Relaxed structures from a DFT study of Mo on Hf's site in HfO2 (P21/c)

They can include metastable forms and reference structures, such as a clean host or a free molecule. Learned potentials proposed many of the starting structures, and made any amorphous part.

A periodic cell (Hf47MoO96, charge +1, net moment 1 μB), relaxed in HSE06:
144
Lattice="-4.2463 10.3485 -5.2284 4.2463 10.3485 5.2284 11.134 -5.1742 -5.2284" pbc="T T T"
Hf 7.783 7.544 -8.933
O 6.212 6.432 -7.964
O 6.604 3.915 -7.747
O 6.682 9.095 -7.732
O 8.509 1.715 -7.049
O 3.404 6.876 -7.049
O 8.521 6.885 -7.045
Hf 5.11 2.801 -6.751
Hf -0.011 7.977 -6.752
Hf 5.11 7.972 -6.761
Hf 7.34 0.218 -6.314
Hf 2.217 5.382 -6.316
Hf 7.333 5.393 -6.316
Hf 2.213 10.567 -6.317
Hf 7.325 10.553 -6.343
O 9.047 -0.882 -6.026
O 3.926 4.278 -6.025
O 9.038 4.292 -6.02
O -1.202 9.46 -6.016
O 3.941 9.481 -6.025
O 9.037 9.49 -5.988
O 5.758 1.34 -5.356
O 10.885 -3.86 -5.343
O 10.891 1.329 -5.338
O 0.643 6.504 -5.341
O 5.768 6.509 -5.345
O 10.899 6.508 -5.345
O 0.646 11.679 -5.342
O 5.813 11.705 -5.298
O 10.882 11.674 -5.34
O 6.245 3.846 -5.116
O 1.12 9.02 -5.112
O 6.249 9.029 -5.115
O 6.317 14.132 -5.043
O 8.077 0.88 -4.436
O 2.964 6.054 -4.44
O 8.086 6.069 -4.44
O -2.163 11.24 -4.442
O 2.971 11.238 -4.439
O 8.023 11.296 -4.397
Hf 4.664 10.128 -4.15
Hf 9.789 15.32 -4.161
Hf 9.792 -0.217 -4.149
Hf 4.675 4.963 -4.136
Hf 9.795 4.963 -4.14
Hf -0.454 10.136 -4.14
Hf 9.829 10.122 -4.124
Hf 6.905 2.38 -3.696
Hf 12.027 2.373 -3.698
Hf 1.77 7.542 -3.703
Hf 6.899 7.55 -3.702
Hf 12.034 7.538 -3.704
Hf 1.773 12.72 -3.697
Mo 6.934 12.666 -3.699
Hf 12.028 12.721 -3.708
O 8.61 -1.706 -3.409
O 3.488 3.477 -3.402
O 8.616 3.473 -3.399
O 3.484 8.641 -3.413
O -1.657 8.656 -3.4
O 8.596 8.679 -3.397
O -1.651 13.832 -3.39
O 3.481 13.824 -3.396
O 8.475 13.808 -3.438
O 5.409 11.652 -2.786
O 5.339 1.257 -2.731
O 10.448 1.252 -2.718
O 0.194 6.433 -2.726
O 5.338 6.434 -2.729
O 10.453 6.439 -2.731
O 0.201 11.612 -2.725
O 10.433 11.613 -2.737
O 5.335 16.764 -2.722
O 5.808 -1.26 -2.497
O 0.678 3.918 -2.5
O 5.813 3.919 -2.492
O 10.927 3.92 -2.479
O 0.671 9.091 -2.497
O 5.786 9.111 -2.502
O 10.929 9.099 -2.505
O 5.827 14.235 -2.503
O 0.674 14.264 -2.49
O 7.615 12.073 -1.907
O 2.53 1.693 -1.835
O 7.659 1.707 -1.816
O 12.771 1.698 -1.811
O 2.522 6.87 -1.826
O 7.651 6.885 -1.821
O 12.776 6.871 -1.825
O 2.543 12.032 -1.833
O 2.524 17.226 -1.821
Hf -0.892 2.801 -1.531
Hf 4.234 2.805 -1.525
Hf 9.367 2.799 -1.519
Hf -0.9 7.979 -1.524
Hf 4.228 7.968 -1.529
Hf 9.363 7.971 -1.524
Hf -0.905 13.157 -1.521
Hf 4.235 13.163 -1.529
Hf 1.338 0.211 -1.092
Hf 1.332 5.388 -1.084
Hf 6.478 5.387 -1.075
Hf 11.598 5.39 -1.085
Hf 6.457 10.544 -1.084
Hf 1.335 10.562 -1.089
Hf 1.335 15.741 -1.091
O 3.041 4.283 -0.783
O 8.219 4.297 -0.781
O 13.305 4.291 -0.792
O 3.043 9.454 -0.79
O 8.177 9.48 -0.802
O 3.043 14.636 -0.79
O 4.902 6.503 -0.115
O 10.025 6.484 -0.113
O 4.894 11.67 -0.143
O 0.23 3.835 0.112
O 5.37 3.845 0.119
O 0.227 9.019 0.122
O 5.375 9.02 0.11
O 10.483 9.013 0.113
O 0.226 14.196 0.126
O 5.361 14.193 0.114
O 0.234 19.362 0.115
O 7.227 6.049 0.8
O 2.081 6.062 0.794
O 12.342 6.067 0.79
O 2.086 11.23 0.788
O 7.228 11.261 0.756
O 2.073 16.406 0.793
Hf 8.945 4.934 1.106
Hf 3.793 4.959 1.089
Hf 3.794 10.129 1.084
Hf 8.922 10.136 1.087
Hf 3.792 15.309 1.091
Hf 6.032 7.539 1.525
Hf 11.143 7.546 1.531
Hf 6.025 12.724 1.523
O 2.6 8.645 1.824
O 7.734 8.653 1.82
O 2.603 13.819 1.823
O 4.452 6.431 2.499
O 4.454 11.607 2.489
O 4.925 9.09 2.724
Hf 3.355 7.973 3.696

A periodic cell (Hf47MoO96, net moment 2 μB), relaxed in HSE06:
144
Lattice="-4.2463 10.3485 -5.2284 4.2463 10.3485 5.2284 11.134 -5.1742 -5.2284" pbc="T T T"
Hf 7.78 7.547 -8.926
O 6.208 6.433 -7.955
O 6.683 3.918 -7.728
O 6.681 9.091 -7.724
O 8.527 1.702 -7.05
O 3.396 6.881 -7.044
O 8.53 6.879 -7.047
Hf 5.112 2.803 -6.754
Hf -0.01 7.983 -6.755
Hf 5.108 7.981 -6.751
Hf 7.338 0.214 -6.313
Hf 2.207 5.388 -6.316
Hf 7.34 5.391 -6.315
Hf 2.219 10.584 -6.293
Hf 7.341 10.562 -6.315
O 9.049 -0.887 -6.019
O 3.919 4.291 -6.023
O 9.053 4.293 -6.024
O -1.188 9.483 -6.024
O 3.919 9.475 -6.016
O 9.055 9.468 -6.022
O 10.896 -3.843 -5.344
O 5.766 1.331 -5.335
O 10.899 1.33 -5.344
O 0.641 6.507 -5.345
O 5.767 6.507 -5.344
O 10.896 6.502 -5.346
O 0.659 11.712 -5.279
O 5.774 11.681 -5.346
O 10.899 11.679 -5.343
O 6.241 3.844 -5.115
O 1.117 9.024 -5.108
O 6.237 9.022 -5.111
O 8.087 0.883 -4.437
O 2.956 6.055 -4.436
O 8.085 6.057 -4.433
O -2.169 11.228 -4.429
O 8.09 11.233 -4.434
O 2.956 11.253 -4.433
Hf 9.798 -0.216 -4.14
Hf 4.671 4.96 -4.142
Hf 9.798 4.959 -4.142
Hf -0.448 10.142 -4.134
Hf 4.655 10.148 -4.137
Hf 9.801 10.133 -4.143
Hf 9.799 15.31 -4.141
Hf 6.9 2.373 -3.698
Hf 12.034 2.367 -3.703
Hf 1.773 7.546 -3.702
Hf 12.027 7.547 -3.703
Hf 6.896 7.551 -3.701
Mo 1.754 12.716 -3.669
Hf 6.902 12.719 -3.705
Hf 12.029 12.72 -3.703
O 8.609 -1.703 -3.402
O 3.488 3.472 -3.401
O 8.613 3.467 -3.413
O -1.639 8.642 -3.411
O 3.485 8.641 -3.407
O 8.611 8.646 -3.407
O -1.646 13.822 -3.402
O 3.432 13.799 -3.432
O 8.606 13.824 -3.403
O 5.323 1.26 -2.706
O 10.459 1.256 -2.731
O 0.203 6.429 -2.73
O 5.326 6.431 -2.73
O 10.456 6.432 -2.73
O 0.201 11.618 -2.726
O 5.33 11.608 -2.732
O 10.454 11.606 -2.727
O 5.327 16.776 -2.731
O 5.804 -1.251 -2.494
O 0.678 3.918 -2.497
O 5.806 3.92 -2.501
O 10.931 3.918 -2.5
O 0.673 9.094 -2.499
O 5.8 9.096 -2.496
O 10.931 9.091 -2.5
O 0.698 14.248 -2.516
O 5.767 14.262 -2.506
O 2.511 12.036 -1.893
O 2.526 1.711 -1.81
O 7.654 1.706 -1.828
O 12.775 1.706 -1.821
O 2.519 6.881 -1.82
O 7.643 6.885 -1.819
O 12.78 6.869 -1.83
O 7.644 12.056 -1.82
O 2.522 17.23 -1.817
Hf -0.894 2.802 -1.527
Hf 4.245 2.807 -1.514
Hf 9.362 2.802 -1.529
Hf -0.897 7.973 -1.528
Hf 4.234 7.975 -1.527
Hf 9.355 7.976 -1.526
Hf 4.224 13.142 -1.545
Hf -0.89 13.15 -1.533
Hf 1.337 0.218 -1.085
Hf 1.339 5.39 -1.081
Hf 6.461 5.384 -1.086
Hf 11.584 5.389 -1.085
Hf 1.328 10.557 -1.095
Hf 6.461 10.564 -1.086
Hf 1.338 15.735 -1.091
O 3.056 4.294 -0.791
O 8.183 4.303 -0.803
O 13.297 4.289 -0.789
O 3.045 9.469 -0.798
O 8.173 9.47 -0.79
O 3.042 14.626 -0.798
O 4.891 6.501 -0.114
O 10.01 6.502 -0.113
O 4.883 11.682 -0.126
O 0.236 3.844 0.117
O 5.388 3.831 0.115
O 10.489 3.844 0.118
O 0.24 9.019 0.113
O 5.361 9.018 0.118
O 10.488 9.017 0.117
O 0.239 14.191 0.108
O 5.363 14.192 0.113
O 0.238 19.367 0.116
O 2.09 6.055 0.795
O 7.206 6.06 0.794
O 12.335 6.062 0.792
O 7.203 11.23 0.799
O 2.095 11.254 0.764
O 2.082 16.402 0.788
Hf 3.811 4.939 1.087
Hf 8.902 4.952 1.082
Hf 3.794 10.137 1.083
Hf 8.919 10.135 1.095
Hf 3.794 15.305 1.086
Hf 6.018 7.546 1.53
Hf 11.142 7.547 1.531
Hf 6.025 12.726 1.531
O 7.731 8.643 1.821
O 2.605 8.652 1.821
O 2.604 13.822 1.824
O 4.452 6.42 2.502
O 4.455 11.606 2.497
O 4.925 9.09 2.732
Hf 3.353 7.977 3.703

A periodic cell (Hf47MoO96, charge -1, net moment 3 μB), relaxed in HSE06:
144
Lattice="-4.2463 10.3485 -5.2284 4.2463 10.3485 5.2284 11.134 -5.1742 -5.2284" pbc="T T T"
Hf 7.76 7.506 -8.908
O 6.076 6.561 -8.103
O 6.667 3.949 -7.757
O 6.683 9.117 -7.727
O 8.527 1.716 -7.046
O 3.383 6.89 -7.043
O 8.493 6.864 -7.044
Hf 5.134 2.839 -6.768
Hf 5.143 7.94 -6.767
Hf -0.018 7.973 -6.758
Hf 7.342 0.225 -6.317
Hf 2.214 5.393 -6.315
Hf 2.225 10.552 -6.31
Hf 7.337 10.567 -6.316
Mo 7.41 5.298 -6.136
O 9.054 -0.88 -6.024
O 3.919 4.295 -6.017
O 9.148 4.276 -6.013
O -1.192 9.467 -6.028
O 3.932 9.461 -6.018
O 9.052 9.477 -6.018
O 10.913 -3.859 -5.387
O 5.768 1.328 -5.347
O 10.906 1.325 -5.342
O 0.638 6.506 -5.346
O 5.726 6.509 -5.321
O 10.906 6.5 -5.336
O 0.648 11.678 -5.343
O 5.768 11.681 -5.345
O 10.891 11.687 -5.34
O 6.242 3.812 -5.096
O 1.121 9.014 -5.112
O 6.257 9.023 -5.116
O 8.094 0.893 -4.441
O 2.948 6.045 -4.425
O 8.134 6.089 -4.382
O -2.161 11.223 -4.446
O 2.959 11.224 -4.426
O 8.088 11.239 -4.432
Hf 4.684 4.973 -4.152
Hf 9.8 -0.223 -4.134
Hf 9.829 4.949 -4.134
Hf -0.457 10.131 -4.14
Hf 4.674 10.128 -4.15
Hf 9.801 10.14 -4.138
Hf 9.807 15.337 -4.13
Hf 6.903 2.363 -3.697
Hf 12.039 2.366 -3.7
Hf 1.777 7.544 -3.7
Hf 6.895 7.55 -3.713
Hf 12.029 7.551 -3.702
Hf 1.767 12.719 -3.695
Hf 6.907 12.727 -3.699
Hf 12.02 12.75 -3.694
O 8.572 -1.66 -3.398
O 3.49 3.472 -3.407
O 8.612 3.474 -3.405
O -1.621 8.627 -3.418
O 3.491 8.634 -3.408
O 8.609 8.658 -3.402
O -1.652 13.81 -3.398
O 3.485 13.815 -3.412
O 8.596 13.84 -3.408
O 5.333 1.256 -2.73
O 10.455 1.269 -2.731
O 0.212 6.419 -2.733
O 5.328 6.434 -2.719
O 10.467 6.437 -2.724
O 0.202 11.596 -2.727
O 5.331 11.609 -2.734
O 10.457 11.616 -2.729
O 5.32 16.781 -2.731
O 5.791 -1.253 -2.497
O 0.682 3.914 -2.498
O 5.806 3.923 -2.493
O 10.935 3.92 -2.498
O 0.693 9.087 -2.5
O 5.804 9.097 -2.502
O 10.933 9.099 -2.497
O 0.668 14.256 -2.494
O 5.799 14.272 -2.499
O 2.529 1.705 -1.829
O 7.65 1.704 -1.812
O 12.775 1.712 -1.814
O 2.519 6.88 -1.809
O 7.636 6.894 -1.81
O 12.779 6.885 -1.82
O 2.521 12.055 -1.818
O 7.655 12.063 -1.822
O 2.513 17.227 -1.818
Hf -0.887 2.803 -1.525
Hf 4.239 2.802 -1.53
Hf 9.36 2.805 -1.528
Hf -0.874 7.964 -1.529
Hf 4.237 7.976 -1.525
Hf 9.355 7.981 -1.529
Hf -0.949 13.12 -1.527
Hf 4.231 13.152 -1.531
Hf 1.34 0.215 -1.1
Hf 1.337 5.378 -1.081
Hf 6.458 5.394 -1.086
Hf 11.589 5.398 -1.083
Hf 1.333 10.561 -1.086
Hf 6.467 10.574 -1.097
Hf 1.318 15.732 -1.082
O 3.048 4.285 -0.786
O 8.171 4.297 -0.796
O 13.298 4.3 -0.798
O 3.056 9.475 -0.801
O 8.172 9.473 -0.795
O 3.041 14.643 -0.798
O 4.885 6.504 -0.109
O 9.999 6.508 -0.119
O 4.895 11.681 -0.125
O 0.23 3.833 0.118
O 5.364 3.842 0.12
O 10.485 3.845 0.112
O 0.289 9.01 0.127
O 5.369 9.017 0.111
O 10.486 9.021 0.113
O 0.23 14.192 0.123
O 5.356 14.193 0.113
O 0.243 19.371 0.101
O 2.082 6.044 0.803
O 7.201 6.051 0.8
O 12.307 6.058 0.787
O 2.088 11.234 0.795
O 7.207 11.231 0.791
O 2.07 16.404 0.798
Hf 3.79 4.942 1.103
Hf 8.919 4.962 1.085
Hf 3.799 10.135 1.081
Hf 8.919 10.136 1.084
Hf 3.784 15.312 1.083
Hf 6.015 7.543 1.529
Hf 11.146 7.555 1.532
Hf 6.027 12.727 1.522
O 2.618 8.64 1.817
O 7.729 8.64 1.814
O 2.61 13.818 1.818
O 4.445 6.425 2.504
O 4.459 11.607 2.48
O 4.928 9.091 2.723
Hf 3.352 7.987 3.708

A periodic cell (Hf47MoO96, charge +1, net moment 1 μB), relaxed in DD-r2SCAN (22% exact exchange):
144
Lattice="-4.2408 10.328 -5.2028 4.2408 10.328 5.2028 11.0645 -5.164 -5.2028" pbc="T T T"
Hf 7.718 7.533 -8.889
O 6.152 6.417 -7.92
O 6.559 3.907 -7.714
O 6.635 9.079 -7.699
O 8.433 1.732 -6.996
O 3.353 6.883 -6.995
O 8.446 6.891 -6.993
Hf 5.07 2.792 -6.716
Hf -0.028 7.957 -6.718
Hf 5.068 7.953 -6.727
Hf 7.285 0.214 -6.283
Hf 2.187 5.368 -6.284
Hf 7.278 5.378 -6.285
Hf 2.183 10.542 -6.286
Hf 7.271 10.53 -6.311
O 9.001 -0.86 -6.014
O 3.903 4.288 -6.012
O 8.992 4.304 -6.009
O -1.198 9.461 -6.004
O 3.921 9.483 -6.014
O 8.988 9.487 -5.975
O 10.811 -3.849 -5.312
O 5.709 1.339 -5.323
O 10.817 1.329 -5.307
O 0.618 6.492 -5.309
O 5.719 6.497 -5.314
O 10.824 6.497 -5.313
O 0.622 11.658 -5.31
O 5.763 11.683 -5.267
O 10.808 11.653 -5.309
O 6.207 3.836 -5.096
O 1.107 9 -5.092
O 6.211 9.009 -5.094
O 6.278 14.103 -5.026
O 8.012 0.858 -4.395
O 2.923 6.022 -4.401
O 8.021 6.036 -4.4
O -2.179 11.197 -4.402
O 2.929 11.194 -4.398
O 7.961 11.255 -4.36
Hf 9.735 -0.214 -4.127
Hf 4.642 4.956 -4.115
Hf 9.738 4.957 -4.119
Hf -0.461 10.119 -4.118
Hf 4.632 10.11 -4.129
Hf 9.769 10.106 -4.104
Hf 9.732 15.294 -4.139
Hf 6.86 2.377 -3.678
Hf 11.956 2.371 -3.68
Hf 1.75 7.53 -3.685
Hf 6.854 7.538 -3.684
Hf 11.963 7.526 -3.686
Mo 6.887 12.645 -3.678
Hf 1.752 12.698 -3.679
Hf 11.957 12.699 -3.69
O 8.573 -1.723 -3.41
O 3.476 3.449 -3.402
O 8.579 3.445 -3.4
O -1.643 8.618 -3.401
O 3.473 8.603 -3.414
O 8.558 8.642 -3.396
O -1.638 13.785 -3.391
O 3.47 13.776 -3.398
O 8.436 13.769 -3.434
O 5.366 11.626 -2.764
O 10.383 1.247 -2.699
O 5.299 1.252 -2.711
O 0.18 6.418 -2.707
O 5.298 6.419 -2.71
O 10.388 6.424 -2.712
O 0.186 11.586 -2.706
O 10.368 11.588 -2.719
O 5.295 16.728 -2.703
O 5.779 -1.256 -2.489
O 0.675 3.912 -2.493
O 5.785 3.914 -2.485
O 10.874 3.914 -2.473
O 0.668 9.074 -2.49
O 5.759 9.094 -2.494
O 10.875 9.082 -2.498
O 0.671 14.237 -2.483
O 5.801 14.207 -2.498
O 7.565 12.063 -1.88
O 2.498 1.71 -1.807
O 7.603 1.724 -1.788
O 12.691 1.714 -1.786
O 2.491 6.876 -1.799
O 7.595 6.891 -1.794
O 12.695 6.878 -1.798
O 2.511 12.029 -1.805
O 2.493 17.212 -1.794
Hf -0.89 2.792 -1.524
Hf 4.211 2.795 -1.517
Hf 9.32 2.79 -1.511
Hf 4.206 7.948 -1.52
Hf -0.897 7.959 -1.516
Hf 9.315 7.952 -1.516
Hf -0.902 13.127 -1.513
Hf 4.212 13.133 -1.522
Hf 1.327 0.207 -1.087
Hf 1.321 5.374 -1.079
Hf 6.442 5.373 -1.071
Hf 11.537 5.376 -1.08
Hf 1.324 10.538 -1.084
Hf 6.423 10.52 -1.079
Hf 1.324 15.706 -1.085
O 3.038 4.295 -0.797
O 8.191 4.309 -0.796
O 13.252 4.302 -0.805
O 3.041 9.456 -0.805
O 8.15 9.48 -0.814
O 3.041 14.627 -0.805
O 4.872 6.491 -0.109
O 9.97 6.475 -0.107
O 4.864 11.649 -0.136
O 0.237 3.826 0.106
O 5.351 3.836 0.114
O 0.234 8.999 0.116
O 5.356 9 0.105
O 10.44 8.994 0.108
O 0.232 14.167 0.12
O 5.343 14.162 0.108
O 0.24 19.322 0.11
O 2.059 6.03 0.808
O 7.18 6.017 0.814
O 12.271 6.035 0.804
O 2.064 11.188 0.803
O 7.182 11.218 0.771
O 2.052 16.353 0.808
Hf 8.905 4.929 1.1
Hf 3.78 4.953 1.084
Hf 3.781 10.112 1.079
Hf 8.885 10.119 1.084
Hf 3.779 15.282 1.086
Hf 6.005 7.528 1.518
Hf 11.093 7.535 1.524
Hf 5.998 12.702 1.516
O 2.608 8.608 1.797
O 7.716 8.615 1.794
O 2.611 13.771 1.796
O 4.432 6.416 2.492
O 4.433 11.582 2.483
O 4.916 9.074 2.707
Hf 3.352 7.954 3.678

A periodic cell (Hf47MoO96, net moment 2 μB), relaxed in DD-r2SCAN (22% exact exchange):
144
Lattice="-4.2408 10.328 -5.2028 4.2408 10.328 5.2028 11.0645 -5.164 -5.2028" pbc="T T T"
Hf 7.716 7.535 -8.883
O 6.149 6.417 -7.912
O 6.636 3.911 -7.695
O 6.634 9.075 -7.692
O 8.452 1.719 -6.998
O 3.346 6.887 -6.992
O 8.454 6.886 -6.995
Hf 5.071 2.794 -6.721
Hf -0.027 7.963 -6.721
Hf 5.067 7.961 -6.718
Hf 7.283 0.21 -6.283
Hf 2.178 5.374 -6.286
Hf 7.285 5.377 -6.284
Hf 7.286 10.537 -6.285
Hf 2.189 10.558 -6.264
O 9.003 -0.865 -6.008
O 3.899 4.303 -6.012
O 9.008 4.304 -6.013
O -1.184 9.484 -6.013
O 3.898 9.475 -6.005
O 9.009 9.469 -6.011
O 10.822 -3.834 -5.313
O 5.717 1.33 -5.305
O 10.825 1.329 -5.313
O 0.617 6.495 -5.314
O 5.718 6.495 -5.312
O 10.822 6.491 -5.315
O 0.635 11.689 -5.253
O 5.725 11.659 -5.315
O 10.825 11.657 -5.312
O 6.204 3.834 -5.095
O 1.104 9.003 -5.088
O 6.201 9.001 -5.091
O 8.021 0.86 -4.397
O 2.915 6.021 -4.397
O 8.019 6.024 -4.394
O -2.184 11.185 -4.389
O 2.918 11.209 -4.396
O 8.025 11.189 -4.395
Hf 9.741 -0.213 -4.119
Hf 4.639 4.953 -4.122
Hf 9.741 4.953 -4.122
Hf -0.457 10.123 -4.115
Hf 4.625 10.129 -4.117
Hf 9.743 10.116 -4.122
Hf 9.742 15.282 -4.12
Hf 6.855 2.371 -3.681
Hf 11.963 2.366 -3.685
Hf 1.754 7.534 -3.684
Hf 6.852 7.538 -3.684
Hf 11.957 7.535 -3.685
Mo 1.735 12.692 -3.652
Hf 6.857 12.697 -3.688
Hf 11.959 12.697 -3.685
O 8.573 -1.72 -3.404
O 3.477 3.444 -3.404
O 8.577 3.44 -3.415
O -1.625 8.603 -3.412
O 3.474 8.604 -3.409
O 8.575 8.607 -3.409
O -1.633 13.774 -3.405
O 3.423 13.756 -3.43
O 8.571 13.775 -3.405
O 5.284 1.254 -2.689
O 10.394 1.251 -2.713
O 0.188 6.414 -2.712
O 5.287 6.416 -2.712
O 10.392 6.417 -2.712
O 0.185 11.59 -2.708
O 5.292 11.583 -2.714
O 10.39 11.58 -2.709
O 5.287 16.74 -2.712
O 5.776 -1.247 -2.487
O 0.676 3.912 -2.49
O 5.778 3.913 -2.494
O 10.878 3.912 -2.493
O 0.671 9.077 -2.492
O 5.773 9.079 -2.489
O 10.878 9.075 -2.493
O 0.691 14.225 -2.506
O 5.743 14.235 -2.499
O 2.483 12.03 -1.866
O 2.494 1.728 -1.784
O 7.598 1.722 -1.802
O 12.695 1.722 -1.794
O 2.488 6.887 -1.794
O 7.587 6.89 -1.792
O 12.699 6.876 -1.803
O 7.589 12.053 -1.793
O 2.491 17.216 -1.791
Hf -0.891 2.793 -1.52
Hf 4.222 2.798 -1.507
Hf 9.314 2.793 -1.521
Hf -0.894 7.953 -1.52
Hf 4.211 7.955 -1.519
Hf 9.308 7.956 -1.518
Hf -0.888 13.121 -1.525
Hf 4.203 13.114 -1.536
Hf 1.327 0.214 -1.081
Hf 1.328 5.376 -1.077
Hf 6.426 5.37 -1.081
Hf 11.524 5.374 -1.08
Hf 1.318 10.533 -1.089
Hf 6.426 10.54 -1.082
Hf 1.327 15.701 -1.086
O 3.054 4.306 -0.806
O 8.155 4.313 -0.817
O 13.245 4.3 -0.804
O 3.043 9.47 -0.812
O 8.146 9.471 -0.804
O 3.039 14.616 -0.811
O 4.861 6.49 -0.109
O 9.956 6.491 -0.107
O 4.854 11.661 -0.12
O 0.243 3.834 0.111
O 5.368 3.822 0.11
O 10.446 3.834 0.112
O 0.246 8.999 0.108
O 5.343 8.999 0.112
O 10.445 8.997 0.112
O 0.245 14.161 0.104
O 5.344 14.161 0.107
O 0.245 19.326 0.11
O 2.069 6.023 0.808
O 7.16 6.028 0.807
O 12.263 6.029 0.806
O 2.074 11.211 0.778
O 7.157 11.187 0.812
O 2.061 16.349 0.803
Hf 3.797 4.935 1.082
Hf 8.865 4.946 1.077
Hf 3.782 10.119 1.078
Hf 8.882 10.118 1.09
Hf 3.781 15.278 1.081
Hf 5.993 7.535 1.521
Hf 11.092 7.535 1.523
Hf 5.999 12.703 1.522
O 2.612 8.615 1.795
O 7.715 8.606 1.794
O 2.611 13.774 1.797
O 4.432 6.407 2.494
O 4.434 11.581 2.49
O 4.916 9.075 2.713
Hf 3.35 7.958 3.684

A periodic cell (Hf47MoO96, charge -1, net moment 3 μB), relaxed in DD-r2SCAN (22% exact exchange):
144
Lattice="-4.2408 10.328 -5.2028 4.2408 10.328 5.2028 11.0645 -5.164 -5.2028" pbc="T T T"
Hf 7.696 7.496 -8.864
O 6.022 6.54 -8.051
O 6.615 3.939 -7.726
O 6.634 9.099 -7.694
O 8.451 1.734 -6.993
O 3.332 6.897 -6.99
O 8.423 6.872 -6.996
Hf 5.088 2.827 -6.733
Hf 5.097 7.924 -6.731
Hf -0.036 7.955 -6.724
Hf 7.286 0.221 -6.286
Hf 2.183 5.379 -6.284
Hf 2.193 10.529 -6.279
Hf 7.281 10.542 -6.285
Mo 7.355 5.289 -6.112
O 9.007 -0.858 -6.013
O 3.894 4.306 -6.005
O 9.103 4.286 -5.997
O -1.189 9.469 -6.016
O 3.908 9.463 -6.005
O 9.005 9.478 -6.006
O 10.838 -3.849 -5.353
O 5.717 1.325 -5.316
O 10.831 1.324 -5.31
O 0.612 6.495 -5.313
O 5.675 6.501 -5.289
O 10.832 6.49 -5.304
O 0.622 11.657 -5.311
O 5.717 11.66 -5.313
O 10.817 11.667 -5.308
O 6.197 3.798 -5.075
O 1.106 8.994 -5.091
O 6.217 9.004 -5.096
O 8.028 0.873 -4.402
O 2.906 6.012 -4.385
O -2.176 11.183 -4.408
O 2.917 11.182 -4.385
O 8.021 11.196 -4.393
O 8.068 6.058 -4.341
Hf 9.742 -0.218 -4.114
Hf 9.771 4.942 -4.112
Hf 4.649 4.965 -4.131
Hf -0.465 10.114 -4.119
Hf 4.641 10.111 -4.128
Hf 9.742 10.123 -4.117
Hf 9.749 15.308 -4.109
Hf 6.856 2.361 -3.679
Hf 11.968 2.364 -3.681
Hf 1.756 7.532 -3.682
Hf 6.849 7.537 -3.694
Hf 11.958 7.539 -3.684
Hf 1.747 12.697 -3.677
Hf 6.859 12.704 -3.681
Hf 11.948 12.728 -3.675
O 8.533 -1.676 -3.399
O 3.477 3.444 -3.408
O 8.573 3.448 -3.404
O -1.611 8.592 -3.418
O 3.478 8.597 -3.409
O 8.57 8.621 -3.402
O -1.638 13.765 -3.399
O 3.472 13.767 -3.413
O 8.557 13.791 -3.41
O 5.292 1.252 -2.711
O 10.389 1.264 -2.712
O 0.197 6.404 -2.714
O 5.287 6.418 -2.7
O 10.401 6.422 -2.704
O 0.188 11.572 -2.708
O 5.289 11.584 -2.714
O 10.391 11.589 -2.71
O 5.279 16.745 -2.712
O 5.762 -1.248 -2.49
O 0.678 3.909 -2.49
O 5.776 3.917 -2.485
O 10.881 3.914 -2.49
O 0.688 9.071 -2.492
O 5.774 9.081 -2.495
O 10.878 9.082 -2.49
O 0.666 14.231 -2.486
O 5.769 14.245 -2.491
O 2.497 1.722 -1.802
O 7.593 1.721 -1.785
O 12.693 1.729 -1.787
O 2.487 6.887 -1.782
O 7.579 6.901 -1.782
O 12.697 6.891 -1.792
O 2.489 12.052 -1.79
O 7.597 12.058 -1.795
O 2.481 17.214 -1.79
Hf -0.886 2.794 -1.518
Hf 4.215 2.794 -1.521
Hf 9.311 2.796 -1.519
Hf -0.873 7.945 -1.52
Hf 4.213 7.957 -1.517
Hf 9.307 7.961 -1.521
Hf -0.943 13.094 -1.52
Hf 4.208 13.123 -1.522
Hf 1.329 0.212 -1.094
Hf 1.326 5.365 -1.076
Hf 6.422 5.38 -1.08
Hf 11.528 5.383 -1.077
Hf 1.322 10.537 -1.08
Hf 6.43 10.548 -1.091
Hf 1.308 15.698 -1.076
O 3.045 4.298 -0.801
O 8.142 4.309 -0.809
O 13.245 4.311 -0.812
O 3.053 9.477 -0.814
O 8.144 9.473 -0.808
O 3.038 14.635 -0.812
O 4.854 6.493 -0.102
O 9.944 6.497 -0.112
O 4.864 11.66 -0.118
O 0.236 3.824 0.113
O 5.344 3.833 0.115
O 10.44 3.835 0.107
O 0.295 8.99 0.122
O 5.349 8.997 0.106
O 10.442 9 0.108
O 0.236 14.163 0.117
O 5.337 14.163 0.108
O 0.249 19.331 0.096
O 2.06 6.013 0.816
O 7.154 6.018 0.815
O 12.237 6.026 0.802
O 2.066 11.191 0.81
O 7.159 11.188 0.806
O 2.049 16.352 0.813
Hf 3.777 4.937 1.097
Hf 8.88 4.955 1.081
Hf 3.785 10.118 1.077
Hf 8.88 10.119 1.079
Hf 3.771 15.285 1.079
Hf 5.988 7.531 1.521
Hf 11.094 7.543 1.524
Hf 6 12.705 1.514
O 2.625 8.602 1.791
O 7.711 8.602 1.788
O 2.617 13.77 1.791
O 4.424 6.411 2.498
O 4.437 11.582 2.475
O 4.918 9.076 2.705
Hf 3.349 7.968 3.69
